Relaxed point defects in Mg2VN3 (Cmc21)

Each is one defect in a periodic cell, named by the atoms that it adds and removes. Nearby atoms may have rearranged, and its site needn't be the most stable one. Unless it was free, the lattice is the bulk crystal's, which may come from another functional.

V in place of one Mg atom (Mg23N36V13, charge +3), loosely relaxed in r2SCAN+rVV10:
72
Lattice="-9.8477 0 0 -4.9239 -8.6858 0 0 0 10.0263" pbc="T T T"
V -13.151 -7.728 0.001
N -9.847 -7.89 1.794
N -13.261 -7.654 1.819
N -4.92 -4.994 1.831
N -9.868 -2.062 1.792
N -6.409 -7.584 1.987
N -11.31 -4.734 1.996
N -6.383 -1.86 2.012
N -8.381 -4.724 2.071
N -3.45 -1.834 2.066
V -4.966 -6.722 2.433
Mg -11.45 -6.724 2.465
Mg -8.246 -6.739 2.493
Mg -6.553 -3.855 2.488
Mg -3.275 -3.85 2.476
V -9.859 -3.844 2.474
Mg -8.193 -1 2.452
V -4.932 -0.97 2.487
Mg -1.639 -0.933 2.491
N -4.912 -6.623 4.239
N -9.878 -3.679 4.312
N -4.95 -0.794 4.322
N -11.331 -6.849 4.543
N -8.378 -1.064 4.526
N -8.384 -6.86 4.59
N -6.374 -3.974 4.589
N -3.456 -3.965 4.581
N -1.464 -1.037 4.583
Mg -8.241 -4.822 4.948
Mg -3.304 -1.925 4.941
Mg -13.139 -7.749 4.952
V -9.864 -7.745 5.002
Mg -6.548 -7.715 5.003
V -4.908 -4.863 4.993
Mg -11.469 -4.831 5.003
V -9.847 -1.941 4.995
Mg -6.555 -1.945 4.986
N -9.893 -7.903 6.848
N -9.833 -2.099 6.847
N -4.908 -5.052 6.852
N -13.331 -7.651 7.015
N -3.472 -1.834 7.05
N -6.397 -7.622 7.148
N -11.32 -4.741 7.139
N -8.396 -4.726 7.065
N -6.398 -1.858 7.11
Mg -11.518 -6.765 7.413
Mg -8.265 -6.747 7.417
Mg -6.549 -3.89 7.428
Mg -3.308 -3.846 7.444
Mg -8.21 -0.96 7.428
Mg -1.637 -0.985 7.423
V -4.902 -6.769 7.509
V -9.842 -3.832 7.512
V -4.926 -0.957 7.498
N -4.769 -6.704 9.434
N -9.804 -3.62 9.374
N -4.905 -0.787 9.368
N -8.482 -6.84 9.54
N -11.553 -6.958 9.597
N -6.379 -4.009 9.552
N -3.476 -3.947 9.571
N -1.476 -1.068 9.562
N -8.335 -0.826 9.612
Mg -6.607 -7.72 9.903
Mg -11.478 -4.812 9.925
Mg -6.524 -1.958 9.943
V -9.873 -7.782 10.019
Mg -8.226 -4.827 10.003
V -4.905 -4.841 10.012
V -9.873 -1.904 10.02
Mg -3.299 -1.941 9.999

V in place of one Mg atom (Mg23N36V13, charge +2, atomic moments summing to 1 μB), loosely relaxed in r2SCAN+rVV10:
72
Lattice="-9.8477 0 0 -4.9239 -8.6858 0 0 0 10.0263" pbc="T T T"
N -9.841 -7.895 1.802
N -4.923 -4.991 1.831
N -9.869 -2.077 1.809
N -13.274 -7.663 1.862
N -6.406 -7.597 1.987
N -11.311 -4.739 2.01
N -6.382 -1.859 2.015
N -8.379 -4.726 2.073
N -3.45 -1.839 2.071
Mg -11.46 -6.745 2.447
V -4.953 -6.739 2.436
Mg -8.196 -0.998 2.447
Mg -8.236 -6.746 2.481
Mg -6.546 -3.858 2.482
Mg -3.28 -3.857 2.47
V -9.861 -3.848 2.481
V -4.932 -0.965 2.485
Mg -1.638 -0.937 2.482
N -4.913 -6.619 4.255
N -9.878 -3.683 4.322
N -4.947 -0.797 4.325
N -11.326 -6.851 4.536
N -8.378 -1.068 4.53
N -8.378 -6.86 4.58
N -6.378 -3.967 4.582
N -3.455 -3.967 4.574
N -1.466 -1.039 4.579
Mg -13.137 -7.747 4.948
Mg -8.236 -4.824 4.942
Mg -3.305 -1.931 4.939
V -9.86 -7.744 4.994
Mg -6.544 -7.715 5
V -4.912 -4.863 4.991
Mg -11.473 -4.838 4.997
V -9.849 -1.942 4.997
Mg -6.555 -1.943 4.989
N -9.884 -7.9 6.839
N -4.911 -5.038 6.844
N -9.838 -2.096 6.849
N -13.321 -7.647 7.015
N -3.473 -1.837 7.047
N -6.401 -7.624 7.136
N -11.32 -4.742 7.126
N -8.393 -4.723 7.055
N -6.405 -1.85 7.109
Mg -11.509 -6.769 7.438
Mg -8.259 -6.744 7.421
Mg -6.548 -3.882 7.432
Mg -1.642 -0.982 7.434
V -4.904 -6.766 7.506
V -9.843 -3.835 7.508
Mg -3.309 -3.849 7.451
Mg -8.218 -0.954 7.453
V -4.928 -0.953 7.502
N -4.796 -6.661 9.404
N -9.811 -3.638 9.366
N -4.906 -0.784 9.361
N -8.462 -6.831 9.538
N -6.385 -3.99 9.549
N -11.499 -6.925 9.595
N -3.471 -3.944 9.572
N -1.485 -1.067 9.567
N -8.366 -0.882 9.625
Mg -6.592 -7.714 9.901
Mg -11.478 -4.817 9.935
Mg -6.534 -1.941 9.942
V -9.873 -7.757 10.012
V -13.153 -7.73 10.008
Mg -8.224 -4.824 10.004
V -4.913 -4.832 10.017
V -9.882 -1.916 10.025
Mg -3.306 -1.938 10.002

One interstitial Mg atom (Mg49N72V24, charge +2), relaxed in r2SCAN+rVV10:
145
Lattice="9.8477 5.7905 5.0131 -9.8477 5.7905 5.0131 0 -11.581 5.0131" pbc="T T T"
N 0.013 -2.106 1.881
N 1.497 1.035 2.038
N -1.458 1.058 2.116
Mg -1.61 -0.963 2.523
Mg 1.64 -0.961 2.494
Mg -3.307 1.918 2.473
V 0.042 1.919 2.513
Mg 3.298 1.916 2.492
V 0.01 -3.847 2.554
N 0.012 -9.494 4.33
N 4.941 -0.775 4.341
N 4.961 4.965 4.331
N 0.021 -3.697 4.402
N -4.945 -0.781 4.387
N 0.065 2.068 4.353
N -6.414 1.866 4.527
N -1.474 4.576 4.462
N -1.472 -6.875 4.643
N 1.469 -6.851 4.551
N 3.451 -3.904 4.597
N 1.49 -1.056 4.603
N -3.462 1.836 4.56
N 3.483 1.831 4.598
N -8.402 4.722 4.551
N 1.486 4.724 4.577
N -3.431 -3.952 4.661
N -1.458 -1.06 4.652
N 6.413 1.831 4.729
N 8.378 4.746 4.657
Mg -1.617 0.989 4.947
Mg -6.55 3.88 4.946
V 0.025 -7.76 5.009
Mg -1.601 -4.85 4.998
Mg 1.653 -4.841 4.982
Mg -3.314 -1.917 4.981
V 0.029 -1.95 5.04
Mg 3.324 -1.912 5
V -4.952 0.984 4.98
Mg 1.657 0.957 5.007
Mg -3.318 3.839 4.956
V 0.023 3.806 4.994
Mg 3.322 3.856 4.995
V 4.924 0.931 5.089
Mg 6.561 3.86 5.08
N 0.073 -7.935 6.844
N 4.955 -5.055 6.837
N -4.974 0.861 6.818
N -0.025 3.706 6.837
N -4.925 6.602 6.814
N -4.95 -5.005 6.852
N 0.044 -2.115 6.887
N 4.914 0.783 6.921
N 4.927 6.564 6.852
N -6.458 -1.825 6.981
N -1.526 6.938 6.977
N -3.497 -7.654 7.057
N 3.507 -7.653 7.076
N 1.499 -4.75 7.096
N 3.474 -1.856 7.096
N -3.496 -1.802 7.144
N 6.406 -1.849 7.087
N -8.378 1.073 7.091
N -1.481 1.078 7.057
N 1.464 1.077 7.091
N -6.389 3.975 7.057
N -3.459 3.977 7.054
N 3.456 3.961 7.108
N 1.448 6.855 7.07
N -1.445 -4.792 7.167
N 8.387 1.043 7.162
N 6.404 3.95 7.171
Mg -3.296 -3.876 7.342
Mg -1.596 -0.94 7.34
Mg -1.62 -6.872 7.351
Mg -6.565 -3.843 7.435
V -5.042 -0.888 7.401
Mg 1.674 -0.936 7.439
Mg -1.639 4.889 7.438
Mg 1.664 -6.771 7.502
V 4.989 -6.792 7.501
V -4.947 -6.747 7.5
V 0.041 -3.861 7.512
Mg 3.336 -3.879 7.481
Mg 6.557 -3.868 7.477
Mg -8.256 -0.952 7.463
V 4.936 -0.971 7.543
Mg 8.218 -0.982 7.544
Mg 3.292 1.942 7.493
Mg 6.553 1.924 7.536
Mg -6.569 1.979 7.5
Mg -3.308 1.95 7.456
V -0.016 1.961 7.509
Mg 1.611 4.827 7.462
V -4.924 4.852 7.501
V 0.001 7.734 7.528
Mg 3.298 7.725 7.455
V 4.923 4.843 7.558
Mg -3.42 7.636 7.727
N -5.116 -0.717 9.238
N -4.903 -6.536 9.349
Mg -3.469 -1.81 9.321
N 0 -3.686 9.375
N 4.937 -0.805 9.381
N -0.03 2.107 9.351
N -0.024 7.892 9.354
Mg -1.605 -5.041 9.549
N -6.342 -3.94 9.54
N -3.344 -3.874 9.544
N -1.501 -1.157 9.527
N 1.523 -1.009 9.545
N -1.485 4.757 9.546
N 3.468 -3.972 9.587
N 6.406 -3.985 9.583
N -3.463 1.816 9.556
N 3.465 1.842 9.585
N 1.432 4.751 9.557
V 0.084 -1.907 9.914
Mg 3.252 3.863 9.915
V 4.938 -4.867 10.02
Mg -8.195 -4.836 9.963
V -4.871 -4.794 9.994
Mg 1.639 -4.843 9.986
Mg 6.537 -1.967 9.98
Mg -6.578 -1.942 10.007
Mg 3.325 -1.949 9.983
Mg -1.639 0.919 9.963
V 4.922 0.944 10.029
V -4.948 0.968 10.007
Mg 1.625 1.009 9.969
Mg -3.286 3.847 9.984
V -0.029 3.861 10.001
Mg 1.627 6.762 9.991
Mg 8.241 -4.809 10.056
Mg -1.606 6.736 10.092
V 0 9.633 10.066
Mg -1.989 -2.917 10.921
N -0.101 -2.112 11.786
N -0.024 3.696 11.853
N -3.364 -1.919 12.075
N 3.417 -1.83 12.092
N -1.471 1.068 12.055
N 1.461 1.058 12.067
Mg 1.584 -0.964 12.471
V -0.003 1.952 12.508
Mg -1.63 -0.857 12.645
